Relaxed structures from a DFT study of interstitial F in amorphous In-Ga oxide (In:Ga = 2:1)

They can include metastable forms and reference structures, such as a clean host or a free molecule. Learned potentials proposed many of the starting structures, and made any amorphous part.

A periodic cell (FGa24In48O108, charge -1), relaxed in r2SCAN:
181
Lattice="13.2038 0 0 0 13.2038 0 0 0 13.2038" pbc="T T T"
O 11.036 2.969 0.031
In 4.06 5.507 0.035
O 12.128 0.429 0.068
O 0.051 5.626 0.105
In 2.44 1.492 0.182
In 7.707 5.359 0.336
O 8.917 0.548 0.375
In 5.529 2.479 0.403
O 9.903 5.346 0.558
Ga 4.793 10.791 0.582
O 2.975 10.358 0.722
O 5.79 4.465 0.77
In 12.419 10.128 0.832
Ga 12.358 2.027 1.017
O 12.107 8.133 1.055
In 10.531 12.657 1.098
O 8.294 3.256 1.19
Ga 1.954 11.848 1.162
In 10.261 7.317 1.251
O 3.588 2.734 1.418
Ga 2.834 8.632 1.365
O 6.231 0.847 1.5
In 0.063 6.517 1.924
O 6.778 6.509 1.965
O 7.502 9.423 2.01
O 2.733 0.06 2.084
O 3.772 5.411 2.098
O 0.602 11.126 2.12
O 11.049 10.919 2.236
In 10.058 4.073 2.267
O 5.239 11.157 2.326
O 11.905 0.605 2.528
O 1.402 8.067 2.471
In 8.054 1.243 2.559
O 11.98 3.148 2.557
O 11.417 5.966 2.65
Ga 2.796 3.811 2.738
Ga 5.628 5.246 2.736
O 8.98 12.574 2.693
O 3.991 8.529 2.805
Ga 7.663 7.775 2.921
In 9.055 10.525 2.914
In 4.912 13.084 2.921
O 1.388 5.22 3.103
O 9.506 8.089 3.076
O 1.443 2.521 3.19
O 8.871 5.376 3.458
O 9.527 2.337 3.563
O 6.553 3.904 3.622
In 3.019 6.773 3.628
In 12.557 12.064 3.579
Ga 2.195 0.956 3.711
Ga 11.139 1.57 3.948
In 5.203 9.816 4.027
In 0.073 3.855 4.149
O 6.52 0.707 4.15
O 4.921 6.195 4.218
O 3.916 1.071 4.305
O 3.761 3.767 4.333
In 0.736 9.015 4.257
In 10.461 6.518 4.484
O 6.872 8.249 4.538
O 12.533 10.413 4.747
F 4.168 11.675 4.748
In 5.494 2.513 4.768
O 1.093 13.108 4.758
Ga 7.968 4.54 4.883
O 9.683 10.434 4.909
O 6.802 11.011 4.946
O 12.225 7.861 4.976
O 11.36 13.137 5.019
O 12.128 2.438 5.323
O 12.072 5.195 5.259
O 1.865 7.384 5.26
O 2.168 10.057 5.28
Ga 11.163 9.333 5.532
Ga 5.672 7.003 5.648
Ga 6.928 12.749 5.573
O 4.683 8.595 5.8
O 9.499 5.107 5.905
In 7.969 9.493 5.907
O 8.542 0.365 5.952
O 7.412 3.045 5.954
O 1.308 4.377 6.06
O 7.078 5.851 6.11
O 9.716 8.004 6.05
In 2.449 11.964 6.173
In 3.348 4.301 6.269
In 0.251 6.415 6.254
In 10.042 12.15 6.352
In 12.782 0.682 6.46
Ga 3.008 8.926 6.507
O 4.835 2.851 6.825
In 11.043 3.965 6.754
O 4.616 5.818 6.966
Ga 8.355 1.87 7.136
O 11.216 10.261 7.153
O 6.018 13.144 7.188
O 3.05 0.464 7.343
O 8.511 11.052 7.322
In 8.793 6.598 7.449
O 10.131 2.293 7.534
O 3.232 10.516 7.548
O 0.748 12.326 7.463
Ga 4.688 1.148 7.658
In 6.238 4.466 7.689
O 0.543 1.925 7.831
Ga 0.941 3.691 7.846
O 7.628 8.466 7.761
O 2.508 7.792 7.867
O 11.341 12.977 7.878
O 12.653 4.686 7.996
O 12.975 7.397 7.987
O 10.113 5.113 8.384
O 2.595 4.26 8.482
In 9.698 9.576 8.492
O 7.497 3.081 8.577
In 12.555 11.236 8.576
O 8.348 0.595 8.684
In 3.747 6.354 8.825
In 7.255 11.958 8.798
O 7.423 5.811 8.926
In 1.593 0.459 8.991
Ga 1.131 8.011 9.15
O 5.743 10.472 9.081
O 9.991 7.662 9.223
Ga 3.929 10.681 9.185
In 10.422 1.136 9.318
In 11.707 6.17 9.271
Ga 6.773 8.906 9.386
O 4.878 1.665 9.466
O 5.258 7.692 9.644
O 0.645 9.751 9.58
O 5.037 4.818 9.667
In 8.836 4.457 9.88
O 8.252 10.332 9.889
O 11.139 10.383 9.863
O 3.121 12.319 9.898
In 7.13 1.707 10.077
In 3.594 3.316 10.298
O 2.423 7.064 10.338
O 0.183 12.388 10.348
O 1.859 2.034 10.412
Ga 6.362 6.165 10.546
O 12.149 1.548 10.575
O 9.257 2.547 10.611
O 13.008 7.215 10.611
O 6.56 12.894 10.624
O 3.311 9.893 10.73
O 7.534 7.902 10.846
O 13.002 4.386 10.918
O 10.221 12.93 10.873
O 10.31 5.802 11.024
In 4.517 0.097 11.064
Ga 9.359 7.471 11.105
In 12.277 9.107 11.11
Ga 0.268 2.622 11.213
In 1.648 11.097 11.222
In 9.672 10.934 11.382
O 7.533 4.946 11.486
In 4.093 8.18 11.525
Ga 11.987 13.062 11.523
In 1.224 5.9 11.634
O 2.836 4.546 11.876
O 10.348 8.807 11.916
O 4.091 1.874 12.094
O 5.354 6.591 12.079
O 6.964 1.845 12.161
O 0.53 9.815 12.434
In 11.522 4.838 12.456
In 9.086 2.381 12.663
O 11.323 11.335 12.667
O 1.982 12.686 12.728
O 8.127 11.01 12.829
In 7.138 12.876 12.815
O 5.366 9.332 12.88
O 5.071 12.347 12.877
O 0.649 2.477 13.104
In 7.377 9.058 13.066
O 2.878 7.403 13.195
O 8.549 7.387 13.175

A periodic cell (FGa24In48O108, charge -1), relaxed in HSE06:
181
Lattice="13.2038 0 0 0 13.2038 0 0 0 13.2038" pbc="T T T"
O 12.073 0.454 0.044
O 11.034 2.994 0.005
In 4.061 5.525 0.04
O 2.917 7.434 0.016
O 0.052 5.667 0.082
In 2.445 1.494 0.195
In 7.726 5.366 0.337
O 8.905 0.558 0.372
In 5.528 2.495 0.402
O 9.931 5.369 0.572
Ga 4.814 10.8 0.596
O 5.787 4.478 0.761
In 12.41 10.13 0.807
O 2.997 10.37 0.751
Ga 12.342 2.034 0.991
O 8.302 3.309 1.14
O 12.094 8.148 1.071
In 10.523 12.659 1.085
Ga 1.962 11.856 1.156
In 10.268 7.311 1.285
O 3.581 2.74 1.422
Ga 2.837 8.648 1.395
O 6.227 0.883 1.517
In 0.068 6.524 1.911
O 6.815 6.492 1.986
O 7.547 9.433 1.998
O 2.735 0.064 2.082
O 3.775 5.411 2.099
O 0.579 11.155 2.069
In 10.056 4.053 2.247
O 11.04 10.92 2.2
O 5.25 11.168 2.344
O 11.911 0.578 2.517
O 11.974 3.132 2.536
O 1.398 8.065 2.485
In 8.044 1.19 2.571
Ga 5.631 5.25 2.735
O 11.447 5.974 2.668
O 8.967 12.543 2.658
Ga 2.797 3.805 2.754
O 3.971 8.547 2.846
Ga 7.655 7.798 2.922
In 9.09 10.514 2.908
In 4.919 13.096 2.913
O 1.378 5.2 3.083
O 9.498 8.052 3.098
O 1.452 2.515 3.226
O 9.534 2.283 3.494
O 8.919 5.31 3.484
O 6.541 3.918 3.642
In 3.015 6.76 3.626
In 12.564 12.044 3.562
Ga 2.201 0.943 3.719
Ga 11.144 1.539 3.927
In 5.194 9.825 4.05
In 0.058 3.84 4.134
O 6.516 0.7 4.163
O 4.918 6.211 4.205
O 3.928 1.073 4.288
In 0.727 8.959 4.302
O 3.76 3.775 4.351
In 10.466 6.494 4.492
O 6.86 8.27 4.534
O 12.494 10.352 4.655
F 4.088 11.641 4.734
In 5.493 2.518 4.769
O 1.103 13.087 4.759
Ga 7.965 4.541 4.901
O 9.661 10.431 4.905
O 12.208 7.831 5.027
O 6.755 11.011 5.004
O 11.373 13.108 5.011
O 1.845 7.328 5.239
O 12.113 2.415 5.3
O 12.067 5.158 5.268
O 2.086 10.027 5.383
Ga 11.142 9.32 5.527
Ga 5.66 6.999 5.644
Ga 6.918 12.753 5.595
O 4.678 8.592 5.808
O 9.494 5.134 5.934
In 7.958 9.5 5.913
O 8.54 0.356 5.965
O 7.423 3.038 5.95
O 1.306 4.37 6.071
O 7.064 5.852 6.116
O 9.695 8.015 6.054
In 0.25 6.379 6.239
In 2.432 11.956 6.197
In 3.341 4.292 6.286
In 10.042 12.148 6.347
In 12.777 0.678 6.451
Ga 3.038 8.959 6.559
O 4.837 2.848 6.821
In 11.024 3.967 6.768
O 4.606 5.807 6.972
Ga 8.349 1.87 7.141
O 11.222 10.268 7.135
O 6.023 13.16 7.208
O 8.522 11.054 7.324
O 3.06 0.447 7.361
O 10.118 2.302 7.544
In 8.788 6.61 7.457
O 0.742 12.331 7.471
O 3.283 10.547 7.567
Ga 4.686 1.155 7.672
In 6.228 4.478 7.703
O 0.563 1.906 7.801
Ga 0.932 3.676 7.843
O 7.625 8.474 7.761
O 2.53 7.801 7.878
O 11.336 12.983 7.862
O 12.622 4.627 8.023
O 13.012 7.325 7.987
O 10.099 5.121 8.398
O 2.584 4.248 8.48
In 9.71 9.581 8.479
O 7.478 3.088 8.581
In 12.554 11.243 8.569
O 8.341 0.607 8.691
In 3.764 6.371 8.834
In 7.271 11.963 8.804
O 7.418 5.814 8.926
In 1.6 0.462 8.986
Ga 1.138 7.997 9.144
O 5.762 10.486 9.114
O 9.999 7.67 9.204
Ga 3.952 10.704 9.214
In 10.415 1.137 9.311
In 11.705 6.16 9.26
Ga 6.788 8.915 9.389
O 4.868 1.684 9.477
O 0.639 9.737 9.556
O 5.026 4.83 9.664
O 5.266 7.706 9.656
O 11.153 10.382 9.841
In 8.826 4.464 9.883
O 8.276 10.34 9.873
O 3.136 12.332 9.924
In 7.125 1.717 10.075
In 3.58 3.329 10.292
O 2.422 7.059 10.338
O 0.19 12.386 10.344
O 1.851 2.045 10.392
O 12.146 1.54 10.556
O 9.24 2.555 10.613
Ga 6.365 6.184 10.55
O 13.003 7.205 10.595
O 6.553 12.912 10.613
O 3.306 9.898 10.737
O 7.551 7.913 10.845
O 10.225 12.919 10.843
O 13.004 4.373 10.938
O 10.316 5.811 11.021
In 4.524 0.118 11.08
Ga 9.374 7.479 11.091
In 12.288 9.1 11.076
Ga 0.261 2.608 11.208
In 1.646 11.104 11.217
In 9.691 10.928 11.364
O 7.544 4.982 11.487
In 4.1 8.199 11.543
Ga 11.978 13.059 11.508
In 1.219 5.88 11.607
O 2.849 4.565 11.875
O 10.364 8.819 11.878
O 4.084 1.878 12.108
O 5.339 6.601 12.069
O 6.953 1.844 12.156
O 0.511 9.831 12.405
In 11.525 4.862 12.456
In 9.085 2.384 12.659
O 11.319 11.35 12.657
O 1.996 12.691 12.726
O 8.133 11.018 12.787
In 7.153 12.881 12.783
O 5.395 9.349 12.887
O 5.104 12.349 12.88
O 0.649 2.446 13.094
In 7.404 9.074 13.061
O 8.568 7.408 13.19
